Relaxed structures from a DFT study of a single Cu adatom on W(110) with Mo in a quarter of its top layer

They can include metastable forms and reference structures, such as a clean host or a free molecule. Learned potentials proposed many of the starting structures, and made any amorphous part.

A clean slab (Mo4W60), relaxed in r2SCAN+rVV10 with the first 32 atoms held:
64
Lattice="10.9521 0 0 -3.6507 10.3257 0 0 0 22.2" pbc="T T F"
W 0 0 2
W 2.738 0 2
W 5.476 0 2
W 8.214 0 2
W -0.913 2.581 2
W 1.825 2.581 2
W 4.563 2.581 2
W 7.301 2.581 2
W -1.825 5.163 2
W 0.913 5.163 2
W 3.651 5.163 2
W 6.389 5.163 2
W -2.738 7.744 2
W 0 7.744 2
W 2.738 7.744 2
W 5.476 7.744 2
W 0.913 1.291 4.236
W 3.651 1.291 4.236
W 6.389 1.291 4.236
W 9.127 1.291 4.236
W 0 3.872 4.236
W 2.738 3.872 4.236
W 5.476 3.872 4.236
W 8.214 3.872 4.236
W -0.913 6.454 4.236
W 1.825 6.454 4.236
W 4.563 6.454 4.236
W 7.301 6.454 4.236
W -1.825 9.035 4.236
W 0.913 9.035 4.236
W 3.651 9.035 4.236
W 6.389 9.035 4.236
W 0 0 6.481
W 2.737 0.001 6.477
W 5.476 0 6.481
W 8.213 0.001 6.477
W -0.912 2.581 6.477
W 1.825 2.582 6.481
W 4.564 2.581 6.477
W 7.302 2.582 6.481
W -1.825 5.163 6.481
W 0.912 5.164 6.477
W 3.651 5.163 6.481
W 6.388 5.164 6.477
W -2.737 7.744 6.477
W 0 7.745 6.481
W 2.739 7.744 6.477
W 5.476 7.745 6.481
W 3.651 1.291 8.628
W 9.127 1.291 8.628
W 0 3.872 8.628
W 2.738 3.872 8.633
W 5.476 3.872 8.628
W 8.214 3.872 8.633
W 1.825 6.454 8.628
W 7.301 6.454 8.628
W -1.825 9.035 8.628
W 0.913 9.035 8.633
W 3.651 9.035 8.628
W 6.389 9.035 8.633
Mo 0.913 1.291 8.654
Mo 6.389 1.291 8.654
Mo -0.913 6.454 8.654
Mo 4.563 6.454 8.654

A clean slab (Mo4W60), relaxed in PBEsol with the first 32 atoms held:
64
Lattice="10.9275 0 0 -3.6425 10.3025 0 0 0 22.1501" pbc="T T F"
W 0 0 1.995
W 2.732 0 1.995
W 5.464 0 1.995
W 8.196 0 1.995
W -0.911 2.576 1.995
W 1.821 2.576 1.995
W 4.553 2.576 1.995
W 7.285 2.576 1.995
W -1.821 5.151 1.995
W 0.911 5.151 1.995
W 3.642 5.151 1.995
W 6.374 5.151 1.995
W -2.732 7.727 1.995
W 0 7.727 1.995
W 2.732 7.727 1.995
W 5.464 7.727 1.995
W 0.911 1.288 4.226
W 3.643 1.288 4.226
W 6.374 1.288 4.226
W 9.106 1.288 4.226
W 0 3.863 4.226
W 2.732 3.863 4.226
W 5.464 3.863 4.226
W 8.196 3.863 4.226
W -0.911 6.439 4.226
W 1.821 6.439 4.226
W 4.553 6.439 4.226
W 7.285 6.439 4.226
W -1.821 9.015 4.226
W 0.911 9.015 4.226
W 3.643 9.015 4.226
W 6.374 9.015 4.226
W 0 0 6.462
W 2.731 0.001 6.457
W 5.464 0 6.462
W 8.194 0.001 6.457
W -0.91 2.575 6.457
W 1.821 2.576 6.462
W 4.554 2.575 6.457
W 7.285 2.576 6.462
W -1.821 5.151 6.462
W 0.909 5.152 6.457
W 3.642 5.151 6.462
W 6.373 5.152 6.457
W -2.731 7.726 6.457
W 0 7.727 6.462
W 2.733 7.726 6.457
W 5.464 7.727 6.462
Mo 0.911 1.288 8.621
W 3.643 1.288 8.602
Mo 6.374 1.288 8.621
W 9.106 1.288 8.602
W 0 3.863 8.602
W 2.732 3.863 8.605
W 5.464 3.863 8.602
W 8.196 3.863 8.605
Mo -0.911 6.439 8.621
W 1.821 6.439 8.602
Mo 4.553 6.439 8.621
W 7.285 6.439 8.602
W -1.821 9.015 8.602
W 0.911 9.015 8.605
W 3.643 9.015 8.602
W 6.374 9.015 8.605

A clean slab (Mo4W60), relaxed in RPBE with the first 32 atoms held:
64
Lattice="11.0765 0 0 -3.6922 10.443 0 0 0 22.4522" pbc="T T F"
W 0 0 2.023
W 2.769 0 2.023
W 5.538 0 2.023
W 8.307 0 2.023
W -0.923 2.611 2.023
W 1.846 2.611 2.023
W 4.615 2.611 2.023
W 7.384 2.611 2.023
W -1.846 5.222 2.023
W 0.923 5.222 2.023
W 3.692 5.222 2.023
W 6.461 5.222 2.023
W -2.769 7.832 2.023
W 0 7.832 2.023
W 2.769 7.832 2.023
W 5.538 7.832 2.023
W 0.923 1.305 4.284
W 3.692 1.305 4.284
W 6.461 1.305 4.284
W 9.23 1.305 4.284
W 0 3.916 4.284
W 2.769 3.916 4.284
W 5.538 3.916 4.284
W 8.307 3.916 4.284
W -0.923 6.527 4.284
W 1.846 6.527 4.284
W 4.615 6.527 4.284
W 7.384 6.527 4.284
W -1.846 9.138 4.284
W 0.923 9.138 4.284
W 3.692 9.138 4.284
W 6.461 9.138 4.284
W 2.768 0.001 6.549
W 8.306 0.001 6.549
W -0.922 2.61 6.549
W 4.617 2.61 6.549
W 0.922 5.223 6.549
W 6.46 5.223 6.549
W -2.768 7.831 6.549
W 2.771 7.831 6.549
W 0 0 6.554
W 5.538 0 6.554
W 1.846 2.611 6.554
W 7.385 2.611 6.554
W -1.846 5.221 6.554
W 3.692 5.221 6.554
W 0 7.833 6.554
W 5.538 7.833 6.554
Mo 0.923 1.305 8.743
W 3.692 1.305 8.719
Mo 6.461 1.305 8.743
W 9.23 1.305 8.719
W 0 3.916 8.719
W 2.769 3.916 8.724
W 5.538 3.916 8.719
W 8.307 3.916 8.724
Mo -0.923 6.527 8.743
W 1.846 6.527 8.719
Mo 4.615 6.527 8.743
W 7.384 6.527 8.719
W -1.846 9.138 8.719
W 0.923 9.138 8.724
W 3.692 9.138 8.719
W 6.461 9.138 8.724
